Relaxed structures from a DFT study of P on Ga's site in GaAs (F-43m)

They can include metastable forms and reference structures, such as a clean host or a free molecule. Learned potentials proposed many of the starting structures, and made any amorphous part.

A periodic cell (As128Ga127P, charge +2), relaxed in HSE06:
256
Lattice="-11.3671 11.3671 11.3671 11.3671 -11.3671 11.3671 11.3671 11.3671 -11.3671" pbc="T T T"
Ga 11.3 8.515 -8.515
Ga 8.514 11.301 -8.515
As 7.096 7.096 -7.097
As 12.788 7.127 -7.127
As 9.94 9.941 -7.075
As 7.127 12.788 -7.127
Ga 5.673 5.674 -5.674
Ga 11.357 5.693 -5.693
Ga 8.507 8.507 -5.661
Ga 5.693 11.357 -5.693
As 7.097 4.257 -4.257
As 12.785 4.273 -4.273
As 4.256 7.098 -4.257
As 9.944 7.1 -4.256
As 7.1 9.944 -4.256
As 4.273 12.786 -4.273
Ga 17.028 2.86 -2.86
Ga 2.859 17.028 -2.86
Ga 5.684 2.833 -2.834
Ga 11.365 2.848 -2.848
Ga 2.833 5.685 -2.834
Ga 8.519 5.676 -2.836
Ga 14.202 5.69 -2.847
Ga 5.676 8.52 -2.835
Ga 11.362 8.523 -2.834
Ga 2.847 11.365 -2.848
Ga 8.523 11.363 -2.834
Ga 5.69 14.202 -2.847
As 1.374 1.374 -1.375
As 7.113 1.421 -1.421
As 12.783 1.424 -1.424
As 18.442 1.426 -1.426
As 4.239 4.24 -1.421
As 9.947 4.263 -1.421
As 15.622 4.267 -1.423
As 1.421 7.114 -1.421
As 7.093 7.094 -1.419
As 12.787 7.104 -1.42
As 4.262 9.947 -1.421
As 9.942 9.943 -1.417
As 1.424 12.784 -1.424
As 7.104 12.787 -1.42
As 4.266 15.623 -1.423
As 1.426 18.442 -1.426
P 0 0 0
Ga 5.709 0 0
Ga 11.367 0 0
Ga 17.024 0 0
Ga 8.533 2.843 0.004
Ga 14.2 2.843 -0.004
Ga -0.001 5.71 0
Ga 5.673 5.674 0.009
Ga 11.367 5.683 0
Ga 2.843 8.533 0.004
Ga 8.519 8.519 0.002
Ga -0.001 11.367 0
Ga 5.683 11.367 0
Ga 2.843 14.201 -0.004
Ga -0.001 17.024 0
Ga 2.852 2.852 0.066
As 1.374 -1.375 1.374
As 7.113 -1.422 1.421
As 12.783 -1.425 1.424
As 18.442 -1.426 1.426
As -1.375 1.374 1.374
As 4.291 1.426 1.426
As 9.95 1.424 1.424
As 15.62 1.421 1.421
As 1.426 4.292 1.426
As 7.111 4.267 1.423
As 12.786 4.263 1.42
As -1.422 7.114 1.421
As 4.266 7.111 1.423
As 9.946 7.104 1.419
As 7.104 9.947 1.419
As 1.424 9.95 1.424
As -1.425 12.784 1.424
As 4.262 12.786 1.42
As 1.421 15.62 1.421
As -1.427 18.442 1.426
Ga 5.684 -2.834 2.834
Ga 11.365 -2.848 2.848
Ga 8.533 0.004 2.843
Ga 14.2 -0.004 2.843
Ga 11.368 2.848 2.848
Ga 17.049 2.833 2.834
Ga -2.834 5.685 2.834
Ga 8.531 5.69 2.847
Ga 14.214 5.676 2.835
Ga 0.004 8.533 2.843
Ga 5.69 8.532 2.847
Ga 11.371 8.523 2.834
Ga -2.849 11.365 2.848
Ga 2.847 11.369 2.848
Ga 8.523 11.371 2.834
Ga -0.005 14.201 2.843
Ga 5.676 14.214 2.835
Ga 2.833 17.049 2.834
Ga 17.028 -2.86 2.86
Ga 2.852 0.066 2.852
Ga 0.065 2.852 2.852
Ga 5.705 2.86 2.86
Ga 2.859 5.706 2.86
Ga -2.86 17.028 2.86
As 4.239 -1.421 4.24
As -1.422 4.24 4.24
As 7.097 -4.257 4.257
As 12.785 -4.274 4.273
As 9.947 -1.421 4.263
As 15.622 -1.423 4.267
As 1.426 1.426 4.292
As 7.111 1.423 4.267
As 12.786 1.42 4.263
As 4.27 4.271 4.271
As 9.948 4.273 4.273
As 15.636 4.257 4.257
As -4.257 7.098 4.257
As 1.422 7.111 4.267
As 7.11 7.11 4.269
As 12.79 7.1 4.256
As -1.421 9.947 4.263
As 4.273 9.948 4.273
As 9.945 9.946 4.253
As -4.274 12.786 4.273
As 1.42 12.786 4.263
As 7.1 12.79 4.256
As -1.424 15.623 4.267
As 4.256 15.636 4.257
Ga 5.673 -5.674 5.674
Ga 11.357 -5.693 5.693
Ga 2.833 -2.834 5.685
Ga 8.519 -2.836 5.676
Ga 14.202 -2.847 5.69
Ga -0.001 0 5.71
Ga 5.673 0.009 5.674
Ga 11.367 0 5.683
Ga -2.834 2.834 5.685
Ga 8.531 2.847 5.69
Ga 14.214 2.835 5.676
Ga 2.859 2.86 5.706
Ga -5.675 5.674 5.674
Ga 0.009 5.674 5.674
Ga 5.693 5.693 5.693
Ga 11.376 5.693 5.693
Ga -2.836 8.52 5.676
Ga 2.847 8.532 5.69
Ga 8.533 8.533 5.682
Ga -5.694 11.357 5.693
Ga -0.001 11.367 5.683
Ga 5.693 11.376 5.693
Ga -2.848 14.202 5.69
Ga 2.835 14.214 5.676
As 7.096 -7.097 7.096
As 12.788 -7.127 7.127
As 4.256 -4.257 7.098
As 9.944 -4.256 7.1
As 1.421 -1.421 7.114
As 7.093 -1.419 7.094
As 12.787 -1.42 7.104
As -1.422 1.421 7.114
As 4.266 1.423 7.111
As 9.946 1.419 7.104
As -4.257 4.257 7.098
As 1.422 4.267 7.111
As 7.11 4.269 7.11
As 12.79 4.255 7.1
As -7.097 7.096 7.096
As -1.419 7.094 7.094
As 4.269 7.11 7.11
As 9.946 7.127 7.127
As -4.256 9.944 7.1
As 1.419 9.947 7.104
As 7.127 9.946 7.127
As -7.128 12.788 7.127
As -1.42 12.787 7.104
As 4.255 12.79 7.1
Ga 11.301 -8.515 8.515
Ga 8.507 -5.661 8.507
Ga 5.676 -2.835 8.52
Ga 11.362 -2.834 8.523
Ga 2.843 0.004 8.533
Ga 8.519 0.002 8.519
Ga 0.004 2.843 8.533
Ga 5.69 2.847 8.532
Ga 11.371 2.834 8.523
Ga -2.836 5.676 8.52
Ga 2.847 5.69 8.532
Ga 8.533 5.682 8.533
Ga -5.662 8.507 8.507
Ga 0.001 8.519 8.519
Ga 5.682 8.533 8.533
Ga 11.433 8.515 8.515
Ga -8.515 11.301 8.515
Ga -2.834 11.363 8.523
Ga 2.833 11.371 8.523
Ga 8.514 11.433 8.515
As 9.94 -7.075 9.941
As 7.1 -4.256 9.944
As 4.262 -1.421 9.947
As 9.942 -1.417 9.943
As 7.104 1.419 9.947
As -1.421 4.263 9.947
As 4.273 4.273 9.948
As 9.945 4.253 9.946
As -4.256 7.1 9.944
As 1.419 7.104 9.947
As 7.127 7.127 9.946
As -7.076 9.941 9.941
As -1.417 9.943 9.943
As 4.253 9.946 9.946
As 1.424 1.424 9.95
As 9.992 9.992 9.993
Ga 8.514 -8.515 11.301
Ga -8.515 8.514 11.301
Ga 5.693 -5.693 11.357
Ga 2.847 -2.848 11.365
Ga 8.523 -2.834 11.363
Ga -0.001 0 11.367
Ga 5.683 0 11.367
Ga -2.849 2.848 11.365
Ga 2.847 2.848 11.369
Ga 8.523 2.834 11.371
Ga -5.694 5.693 11.357
Ga -0.001 5.683 11.367
Ga 5.693 5.693 11.376
Ga -2.834 8.523 11.363
Ga 2.833 8.523 11.371
Ga 8.514 8.515 11.433
As 7.127 -7.127 12.788
As 4.273 -4.273 12.786
As 1.424 -1.424 12.784
As 7.104 -1.42 12.787
As -1.425 1.424 12.784
As 4.262 1.42 12.786
As -4.274 4.273 12.786
As 1.42 4.263 12.787
As 7.1 4.255 12.79
As -7.128 7.127 12.788
As -1.42 7.104 12.787
As 4.255 7.1 12.79
Ga 5.69 -2.847 14.202
Ga 2.843 -0.004 14.201
Ga -0.005 2.843 14.201
Ga 5.676 2.835 14.214
Ga -2.848 5.69 14.202
Ga 2.835 5.676 14.214
As 4.266 -1.423 15.623
As 1.421 1.421 15.62
As -1.424 4.267 15.623
As 4.256 4.257 15.636
Ga 2.859 -2.86 17.028
Ga -0.001 0 17.024
Ga 2.833 2.833 17.049
Ga -2.86 2.86 17.028
As 1.426 -1.426 18.442
As -1.427 1.426 18.442

A periodic cell (As128Ga127P, charge +1, net moment 1 μB), relaxed in HSE06:
256
Lattice="-11.3671 11.3671 11.3671 11.3671 -11.3671 11.3671 11.3671 11.3671 -11.3671" pbc="T T T"
As 9.946 9.946 -7.11
Ga 5.687 5.687 -5.685
Ga 8.525 8.525 -5.699
Ga 14.206 8.521 -5.681
Ga 11.363 11.363 -5.685
Ga 8.52 14.206 -5.681
As 7.103 4.271 -4.254
As 4.271 7.104 -4.254
As 9.948 7.102 -4.279
As 7.101 9.949 -4.279
As 12.78 9.946 -4.255
As 9.946 12.78 -4.255
Ga 8.561 5.673 -2.852
Ga 14.22 5.674 -2.851
Ga 11.377 8.49 -2.853
Ga 5.673 8.561 -2.852
Ga 8.489 11.378 -2.853
Ga 5.673 14.22 -2.851
Ga 5.687 2.84 -2.838
Ga 2.84 5.687 -2.838
As 1.424 1.425 -1.42
As 18.471 1.421 -1.42
As 9.948 4.246 -1.423
As 4.271 4.272 -1.421
As 15.633 4.26 -1.422
As 7.108 7.108 -1.418
As 12.803 7.101 -1.423
As 4.246 9.949 -1.423
As 9.943 9.943 -1.421
As 7.101 12.803 -1.423
As 4.26 15.633 -1.422
As 1.42 18.472 -1.42
Ga 0.002 0.002 0.001
Ga 17.048 0.001 -0.001
Ga 2.844 2.845 0.004
Ga 8.525 2.826 0
Ga 14.207 2.843 -0.004
Ga 5.673 5.674 0.036
Ga 11.378 5.671 -0.034
Ga 2.826 8.525 0
P 8.525 8.525 0
Ga 5.671 11.379 -0.034
Ga 2.843 14.207 -0.004
Ga 0.001 17.049 -0.001
As 1.42 -1.421 1.42
As 7.103 -1.423 1.422
As 12.787 -1.422 1.42
As 18.47 -1.42 1.419
As -1.422 1.421 1.42
As 4.26 1.417 1.422
As 9.946 1.416 1.421
As 15.626 1.423 1.42
As 7.102 4.247 1.424
As 1.417 4.26 1.422
As 12.78 4.269 1.422
As -1.423 7.103 1.422
As 4.246 7.102 1.424
As 9.945 7.103 1.419
As 1.415 9.947 1.421
As 7.103 9.946 1.419
As -1.422 12.788 1.42
As 4.269 12.781 1.422
As 1.423 15.627 1.42
As -1.421 18.47 1.419
Ga 5.681 -2.843 2.843
Ga 11.368 -2.841 2.844
Ga 2.838 -0.004 2.844
Ga 8.522 -0.004 2.843
Ga 14.205 0.002 2.838
Ga 19.89 0.001 2.838
Ga -0.004 2.838 2.844
Ga 11.363 2.84 2.838
Ga 17.048 2.845 2.838
Ga -2.843 5.681 2.843
Ga 14.209 5.687 2.838
Ga -0.005 8.523 2.843
Ga -2.842 11.369 2.844
Ga 2.84 11.363 2.838
Ga 0.001 14.205 2.838
Ga 5.686 14.21 2.838
Ga 2.844 17.048 2.838
Ga 0 19.89 2.838
Ga 5.673 2.83 2.851
Ga 2.829 5.674 2.851
Ga 8.491 5.672 2.853
Ga 5.671 8.491 2.853
Ga 11.376 8.559 2.852
Ga 8.558 11.377 2.852
As 7.104 -4.262 4.263
As 12.791 -4.262 4.266
As 4.259 -1.422 4.266
As 9.945 -1.422 4.263
As 15.627 -1.42 4.259
As 1.417 1.418 4.265
As 7.103 1.417 4.265
As 12.785 1.423 4.26
As 18.47 1.423 4.259
As -1.423 4.259 4.266
As 4.258 4.258 4.267
As 9.946 4.27 4.255
As 15.626 4.265 4.26
As -4.263 7.104 4.263
As 1.417 7.103 4.265
As 7.101 7.102 4.277
As 12.779 7.103 4.254
As -1.422 9.946 4.263
As 4.269 9.947 4.255
As 9.947 9.948 4.277
As -4.262 12.791 4.266
As 1.423 12.785 4.26
As 7.103 12.78 4.255
As -1.421 15.627 4.259
As 4.265 15.627 4.26
As 1.423 18.47 4.259
Ga 11.369 -5.681 5.687
Ga 8.525 -2.842 5.683
Ga 14.211 -2.838 5.686
Ga 5.68 -0.004 5.687
Ga 11.363 0.002 5.68
Ga 17.04 0.009 5.671
Ga 2.836 2.836 5.688
Ga 8.52 2.843 5.681
Ga 14.203 2.846 5.678
Ga -0.004 5.681 5.687
Ga 5.673 5.674 5.695
Ga 11.363 5.687 5.685
Ga -2.843 8.525 5.683
Ga 2.843 8.521 5.682
Ga 8.524 8.525 5.698
Ga -5.681 11.369 5.687
Ga 0.001 11.363 5.68
Ga 5.686 11.363 5.685
Ga -2.838 14.211 5.686
Ga 2.846 14.204 5.678
Ga 0.009 17.041 5.671
As 12.79 -7.102 7.107
As 4.265 -4.264 7.102
As 9.945 -4.263 7.104
As 7.104 -1.422 7.104
As 12.784 -1.42 7.102
As 4.259 1.418 7.107
As 9.944 1.424 7.101
As 15.625 1.425 7.1
As -4.264 4.266 7.102
As 1.417 4.26 7.107
As 7.103 4.26 7.108
As 12.784 4.265 7.102
As -1.422 7.105 7.104
As 4.26 7.103 7.108
As 9.946 7.104 7.109
As 15.626 7.105 7.101
As -4.263 9.945 7.104
As 1.423 9.945 7.101
As 7.103 9.946 7.109
As -7.102 12.791 7.107
As -1.421 12.784 7.102
As 4.265 12.785 7.102
As 1.424 15.625 7.1
As 7.105 15.626 7.101
Ga 11.369 -8.523 8.528
Ga 8.525 -5.686 8.523
Ga 5.687 -2.844 8.524
Ga 11.362 -2.84 8.524
Ga 2.842 -0.004 8.529
Ga 8.524 0.001 8.523
Ga 14.196 0.009 8.516
Ga -0.005 2.843 8.529
Ga 5.68 2.838 8.528
Ga 11.363 2.845 8.523
Ga -2.845 5.687 8.524
Ga 2.838 5.681 8.528
Ga 8.522 5.682 8.529
Ga 14.205 5.687 8.523
Ga -5.686 8.526 8.523
Ga 0.001 8.524 8.523
Ga 5.682 8.523 8.529
Ga 11.367 8.527 8.529
Ga -8.523 11.369 8.528
Ga -2.84 11.363 8.524
Ga 2.844 11.363 8.523
Ga 8.527 11.368 8.529
Ga 0.009 14.196 8.516
Ga 5.686 14.205 8.523
As 9.945 -7.105 9.946
As 7.105 -4.264 9.945
As 12.782 -4.263 9.946
As 4.267 -1.421 9.946
As 9.944 -1.42 9.945
As 1.411 1.412 9.946
As 7.104 1.421 9.946
As 12.784 1.423 9.945
As -1.421 4.267 9.946
As 4.258 4.258 9.947
As 9.945 4.262 9.947
As -4.264 7.106 9.945
As 1.42 7.105 9.946
As 7.103 7.103 9.948
As -7.105 9.945 9.946
As -1.421 9.944 9.945
As 4.262 9.945 9.947
As 9.947 9.947 9.948
As -4.264 12.783 9.946
As 1.423 12.784 9.945
Ga 8.525 -8.526 11.367
Ga 5.687 -5.685 11.365
Ga 11.362 -5.685 11.369
Ga 2.856 -2.842 11.367
Ga 8.525 -2.842 11.367
Ga 0.009 0.009 11.402
Ga 5.687 0.001 11.369
Ga 11.362 0.001 11.365
Ga 2.838 2.839 11.371
Ga 8.524 2.841 11.367
Ga -2.843 2.856 11.367
Ga -5.685 5.687 11.365
Ga 0 5.687 11.369
Ga 5.681 5.681 11.368
Ga -8.526 8.525 11.367
Ga -2.842 8.525 11.367
Ga 2.841 8.525 11.367
Ga 8.525 8.525 11.367
Ga -5.685 11.363 11.369
Ga 0 11.363 11.365
As 7.104 -7.105 12.787
As 4.267 -4.264 12.788
As 1.435 -1.419 12.79
As 7.105 -1.42 12.789
As -1.42 1.436 12.79
As 4.265 1.423 12.789
As -4.264 4.267 12.788
As 1.422 4.266 12.789
As 7.104 4.262 12.787
As -7.105 7.105 12.787
As -1.42 7.106 12.789
As 4.262 7.104 12.787
Ga 5.687 -2.84 14.21
Ga 2.852 0.009 14.218
Ga 5.686 2.845 14.211
Ga 0.009 2.853 14.218
Ga -2.84 5.687 14.21
Ga 2.844 5.686 14.211
Ga 8.527 5.682 14.205
Ga 5.682 8.527 14.205
As 4.265 -1.42 15.632
As 1.424 1.425 15.634
As -1.421 4.266 15.632
As 4.265 4.265 15.633
As 7.103 7.103 15.624
Ga 5.68 -5.68 17.047
Ga 2.839 -2.838 17.048
Ga -2.838 2.839 17.048
Ga -5.681 5.681 17.047
Ga 0.008 0.009 17.062
Ga 2.846 2.846 17.056
As 1.422 -1.42 18.475
As -1.421 1.423 18.475

A periodic cell (As128Ga127P), relaxed in HSE06:
256
Lattice="-11.3671 11.3671 11.3671 11.3671 -11.3671 11.3671 11.3671 11.3671 -11.3671" pbc="T T T"
As 12.782 7.135 -7.135
As 9.945 9.946 -7.082
As 7.135 12.783 -7.135
Ga 5.682 5.682 -5.684
Ga 11.367 5.698 -5.7
Ga 8.515 8.516 -5.676
Ga 5.698 11.367 -5.7
As 12.788 4.273 -4.273
As 9.947 7.103 -4.262
As 15.627 7.102 -4.263
As 7.103 9.948 -4.262
As 4.273 12.788 -4.273
As 7.102 15.627 -4.263
Ga 5.684 2.842 -2.84
Ga 11.369 2.847 -2.848
Ga 2.842 5.684 -2.84
Ga 8.526 5.68 -2.841
Ga 14.213 5.68 -2.84
Ga 5.68 8.526 -2.841
Ga 11.367 8.524 -2.838
Ga 2.847 11.37 -2.848
Ga 8.524 11.367 -2.838
Ga 5.68 14.213 -2.84
As 1.43 1.43 -1.387
As 7.108 1.422 -1.423
As 12.789 1.423 -1.424
As 4.294 4.294 -1.427
As 9.949 4.263 -1.421
As 15.637 4.255 -1.422
As 1.422 7.108 -1.423
As 7.116 7.116 -1.424
As 12.791 7.102 -1.42
As 4.263 9.95 -1.421
As 9.95 9.95 -1.419
As 1.423 12.789 -1.424
As 7.102 12.791 -1.42
As 4.255 15.637 -1.422
Ga 19.891 2.821 -0.071
Ga 2.821 19.891 -0.071
Ga 5.695 0.011 0.011
Ga 11.37 0.002 0.002
Ga 17.058 0 0
Ga 8.529 2.843 -0.001
Ga 14.21 2.841 -0.001
Ga 2.885 2.885 0.002
Ga 0.011 5.695 0.011
Ga 5.703 5.703 0.005
Ga 11.369 5.684 0.002
Ga 2.843 8.529 -0.001
Ga 8.532 8.532 0.003
Ga 0.002 11.37 0.002
Ga 5.684 11.369 0.002
Ga 2.841 14.21 -0.001
Ga 0 17.058 0
P 0.769 0.77 0.77
As 1.43 -1.387 1.43
As 7.108 -1.423 1.422
As 12.789 -1.424 1.423
As -1.387 1.43 1.43
As 4.275 1.428 1.428
As 9.948 1.421 1.421
As 15.629 1.417 1.417
As 1.428 4.276 1.428
As 7.112 4.266 1.42
As 12.79 4.261 1.42
As -1.423 7.108 1.422
As 4.266 7.112 1.42
As 9.949 7.106 1.422
As 1.421 9.948 1.421
As 7.106 9.949 1.422
As -1.424 12.789 1.423
As 4.261 12.79 1.42
As 1.417 15.63 1.417
Ga 5.684 -2.84 2.842
Ga 11.369 -2.848 2.847
Ga 19.891 -0.072 2.821
Ga 8.529 -0.001 2.843
Ga 14.21 -0.001 2.841
Ga 5.696 2.847 2.847
Ga 11.368 2.842 2.842
Ga 17.055 2.833 2.833
Ga -2.84 5.685 2.842
Ga 2.847 5.696 2.847
Ga 8.529 5.684 2.842
Ga 14.212 5.68 2.841
Ga -0.001 8.529 2.843
Ga 5.684 8.529 2.842
Ga 11.367 8.527 2.846
Ga -2.848 11.37 2.847
Ga 2.842 11.368 2.842
Ga 8.527 11.367 2.846
Ga -0.001 14.21 2.841
Ga 5.68 14.212 2.841
Ga 2.833 17.055 2.833
Ga -0.072 19.891 2.821
Ga 2.885 0.002 2.885
Ga 0.002 2.885 2.885
As 12.788 -4.273 4.273
As 4.294 -1.427 4.294
As 9.949 -1.421 4.263
As 15.637 -1.422 4.255
As 1.428 1.428 4.276
As 7.112 1.42 4.266
As 12.79 1.42 4.261
As -1.427 4.294 4.295
As 4.262 4.262 4.262
As 9.949 4.262 4.262
As 15.638 4.258 4.258
As 1.42 7.112 4.266
As 7.1 7.1 4.255
As 12.789 7.1 4.261
As -1.421 9.95 4.264
As 4.262 9.949 4.262
As 9.944 9.944 4.268
As -4.273 12.788 4.273
As 1.42 12.79 4.261
As 7.1 12.789 4.261
As -1.422 15.637 4.255
As 4.257 15.638 4.258
Ga 5.682 -5.684 5.682
Ga 11.367 -5.7 5.698
Ga 2.842 -2.84 5.685
Ga 8.526 -2.841 5.681
Ga 14.213 -2.84 5.68
Ga 0.011 0.011 5.695
Ga 5.703 0.005 5.703
Ga 11.369 0.002 5.685
Ga -2.84 2.842 5.685
Ga 2.847 2.847 5.696
Ga 8.529 2.842 5.684
Ga 14.212 2.841 5.681
Ga -5.684 5.682 5.682
Ga 0.005 5.703 5.703
Ga 5.682 5.682 5.682
Ga 11.363 5.686 5.686
Ga -2.841 8.526 5.681
Ga 2.842 8.529 5.684
Ga 8.515 8.515 5.683
Ga 14.196 8.524 5.69
Ga -5.7 11.367 5.698
Ga 0.002 11.369 5.685
Ga 5.686 11.363 5.686
Ga -2.84 14.213 5.68
Ga 2.841 14.212 5.681
Ga 8.524 14.197 5.69
As 12.782 -7.135 7.135
As 9.947 -4.262 7.103
As 15.627 -4.263 7.102
As 1.422 -1.423 7.108
As 7.116 -1.424 7.116
As 12.791 -1.42 7.102
As -1.423 1.422 7.108
As 4.266 1.42 7.112
As 9.949 1.422 7.106
As 1.42 4.266 7.112
As 7.1 4.255 7.1
As 12.789 4.261 7.1
As -1.424 7.116 7.116
As 4.255 7.1 7.1
As 9.937 7.098 7.098
As 15.626 7.102 7.102
As -4.262 9.948 7.103
As 1.422 9.949 7.106
As 7.097 9.937 7.098
As 12.747 9.91 7.114
As 9.91 12.747 7.114
As -7.135 12.783 7.135
As -1.42 12.791 7.102
As 4.261 12.789 7.1
As -4.263 15.627 7.102
As 7.102 15.626 7.102
Ga 8.515 -5.676 8.516
Ga 5.68 -2.841 8.526
Ga 11.367 -2.838 8.524
Ga 2.843 -0.001 8.529
Ga 8.532 0.003 8.532
Ga -0.001 2.843 8.529
Ga 5.684 2.842 8.529
Ga 11.367 2.846 8.527
Ga -2.841 5.68 8.526
Ga 2.842 5.684 8.529
Ga 8.515 5.682 8.515
Ga 14.196 5.69 8.524
Ga -5.676 8.516 8.516
Ga 0.003 8.532 8.532
Ga 5.682 8.515 8.515
Ga -2.838 11.368 8.524
Ga 2.846 11.367 8.527
Ga 5.69 14.197 8.524
Ga 11.244 8.574 8.574
Ga 8.573 11.244 8.574
As 9.945 -7.082 9.946
As 7.103 -4.262 9.948
As 4.263 -1.421 9.95
As 1.421 1.421 9.948
As 7.106 1.422 9.949
As -1.421 4.263 9.95
As 4.262 4.262 9.949
As 9.944 4.268 9.944
As -4.262 7.103 9.948
As 1.422 7.106 9.949
As 7.097 7.098 9.937
As 12.747 7.114 9.911
As -7.082 9.946 9.946
As 4.268 9.944 9.944
As 7.114 12.747 9.911
As 9.95 -1.42 9.95
As -1.42 9.95 9.95
As 10.077 10.077 10.077
Ga 8.574 8.574 11.244
Ga 5.698 -5.7 11.368
Ga 2.847 -2.848 11.37
Ga 8.524 -2.838 11.368
Ga 0.002 0.002 11.37
Ga 5.684 0.002 11.369
Ga -2.848 2.847 11.37
Ga 2.842 2.842 11.368
Ga 8.527 2.846 11.367
Ga -5.7 5.698 11.368
Ga 0.002 5.685 11.369
Ga 5.686 5.686 11.363
Ga -2.838 8.524 11.368
Ga 2.846 8.527 11.367
As 9.91 7.114 12.747
As 7.114 9.91 12.747
As 7.135 -7.135 12.783
As 4.273 -4.273 12.788
As 1.423 -1.424 12.789
As 7.102 -1.42 12.791
As -1.424 1.423 12.789
As 4.261 1.42 12.79
As -4.273 4.273 12.788
As 1.42 4.261 12.79
As 7.1 4.261 12.789
As -7.135 7.135 12.783
As -1.42 7.102 12.791
As 4.261 7.1 12.789
Ga 5.68 -2.84 14.213
Ga 2.841 -0.001 14.21
Ga -0.001 2.841 14.21
Ga 5.68 2.841 14.212
Ga -2.84 5.68 14.213
Ga 2.841 5.681 14.212
Ga 8.524 5.69 14.197
Ga 5.69 8.524 14.197
As 7.102 -4.263 15.627
As 4.255 -1.422 15.637
As 1.417 1.417 15.63
As -1.422 4.255 15.637
As 4.257 4.258 15.638
As -4.263 7.102 15.627
As 7.102 7.102 15.626
Ga 0 0 17.058
Ga 2.833 2.833 17.055
Ga 2.821 -0.071 19.891
Ga -0.072 2.821 19.891
